Relaxed structures from a DFT study of the reaction SiH3CH3(g) + H* → SiH2CH3* + H2(g) (exchange with a surface group; the two bonds swap partners) at a surface Ge atom next to Ge on H-covered Si(001)-2×1

They can include metastable forms, forms that only their symmetry keeps from distorting, and reference structures, such as a clean host or a free molecule. Many lattices were held, and may come from another functional. Learned potentials proposed many of the starting structures, and made any amorphous part.

A slab (1 C, 2 Ge, 52 H and 111 Si atoms), relaxed in r2SCAN+rVV10 with the first 64 atoms held:
166
Lattice="15.3748 0 0 0 15.3748 0 0 0 27.5" pbc="T T F"
H 1.922 0.789 6
H 5.766 0.789 6
H 9.609 0.789 6
H 13.453 0.789 6
H 1.922 3.055 6
H 5.766 3.055 6
H 9.609 3.055 6
H 13.453 3.055 6
H 1.922 4.633 6
H 5.766 4.633 6
H 9.609 4.633 6
H 13.453 4.633 6
H 1.922 6.899 6
H 5.766 6.899 6
H 9.609 6.899 6
H 13.453 6.899 6
H 1.922 8.476 6
H 5.766 8.476 6
H 9.609 8.476 6
H 13.453 8.476 6
H 1.922 10.742 6
H 5.766 10.742 6
H 9.609 10.742 6
H 13.453 10.742 6
H 1.922 12.32 6
H 5.766 12.32 6
H 9.609 12.32 6
H 13.453 12.32 6
H 1.922 14.586 6
H 5.766 14.586 6
H 9.609 14.586 6
H 13.453 14.586 6
Si 1.922 1.922 6.968
Si 5.766 1.922 6.968
Si 9.609 1.922 6.968
Si 13.453 1.922 6.968
Si 1.922 5.766 6.968
Si 5.766 5.766 6.968
Si 9.609 5.766 6.968
Si 13.453 5.766 6.968
Si 1.922 9.609 6.968
Si 5.766 9.609 6.968
Si 9.609 9.609 6.968
Si 13.453 9.609 6.968
Si 1.922 13.453 6.968
Si 5.766 13.453 6.968
Si 9.609 13.453 6.968
Si 13.453 13.453 6.968
Si 0 1.922 8.327
Si 3.844 1.922 8.327
Si 7.687 1.922 8.327
Si 11.531 1.922 8.327
Si 0 5.766 8.327
Si 3.844 5.766 8.327
Si 7.687 5.766 8.327
Si 11.531 5.766 8.327
Si 0 9.609 8.327
Si 3.844 9.609 8.327
Si 7.687 9.609 8.327
Si 11.531 9.609 8.327
Si 0 13.453 8.327
Si 3.844 13.453 8.327
Si 7.687 13.453 8.327
Si 11.531 13.453 8.327
Si 3.876 0 9.682
Si 7.654 0 9.682
Si 11.564 0 9.682
Si 15.342 0 9.682
Si 3.876 3.843 9.681
Si 7.656 3.843 9.683
Si 11.563 3.843 9.683
Si 15.342 3.844 9.682
Si 3.877 7.687 9.683
Si 7.656 7.687 9.685
Si 11.563 7.687 9.684
Si 15.341 7.687 9.684
Si 3.876 11.532 9.681
Si 7.656 11.531 9.683
Si 11.564 11.532 9.681
Si 15.343 11.531 9.682
Si 1.922 0 10.954
Si 9.609 0 10.953
Si 1.922 3.844 10.954
Si 9.61 3.845 10.957
Si 1.922 7.687 10.955
Si 9.61 7.686 10.96
Si 1.922 11.53 10.955
Si 9.611 11.532 10.955
Si 5.765 0 11.122
Si 13.453 0 11.122
Si 5.764 3.841 11.119
Si 13.453 3.843 11.122
Si 5.766 7.687 11.124
Si 13.451 7.687 11.126
Si 5.764 11.533 11.12
Si 13.454 11.532 11.121
Si 1.922 1.922 12.267
Si 9.609 1.921 12.268
Si 1.921 5.765 12.269
Si 9.608 5.765 12.275
Si 1.923 9.609 12.269
Si 9.611 9.611 12.27
Si 1.922 13.452 12.268
Si 9.609 13.454 12.267
Si 5.765 1.921 12.522
Si 13.453 1.922 12.523
Si 5.764 5.761 12.521
Si 13.452 5.762 12.526
Si 5.764 9.613 12.52
Si 13.453 9.612 12.524
Si 5.765 13.453 12.522
Si 13.453 13.453 12.522
Si 7.795 9.625 13.749
Si 0.111 1.922 13.761
Si 3.734 1.921 13.76
Si 7.796 1.917 13.76
Si 11.421 1.916 13.76
Si 7.791 5.75 13.756
Si 11.421 5.743 13.765
Si 0.11 5.764 13.763
Si 3.734 5.764 13.762
Si 0.11 9.609 13.762
Si 3.735 9.609 13.764
Si 11.421 9.631 13.762
Si 0.11 13.452 13.761
Si 3.734 13.452 13.761
Si 7.796 13.457 13.76
Si 11.421 13.458 13.76
Si 0.718 0 14.979
Si 3.126 0 14.978
Si 8.405 -0.001 14.979
Si 10.812 0 14.979
Si 0.72 3.842 14.98
Si 3.127 3.843 14.98
Si 8.4 3.835 14.979
Si 10.808 3.829 14.983
Si 0.718 7.687 14.979
Si 3.127 7.686 14.981
Ge 10.828 7.688 15.029
Si 0.719 11.531 14.98
Si 3.127 11.53 14.981
Si 8.401 11.538 14.977
Si 10.809 11.544 14.981
Ge 8.324 7.689 15.057
H 0.184 0 16.373
H 3.66 0 16.372
H 11.348 0 16.372
H 0.185 3.842 16.374
H 3.663 3.843 16.373
H 7.867 3.834 16.374
H 11.342 3.831 16.377
H 0.184 7.686 16.373
H 3.658 7.684 16.376
H 0.184 11.531 16.373
H 3.661 11.532 16.375
H 7.866 11.533 16.371
H 11.343 11.54 16.376
H 7.869 15.373 16.372
H 11.404 7.691 16.458
Si 7.359 7.741 17.235
H 6.405 8.883 17.273
H 6.578 6.49 17.429
H 9.248 8.836 18.412
H 9.354 7.077 18.543
C 8.664 7.924 18.561
H 8.204 7.97 19.552
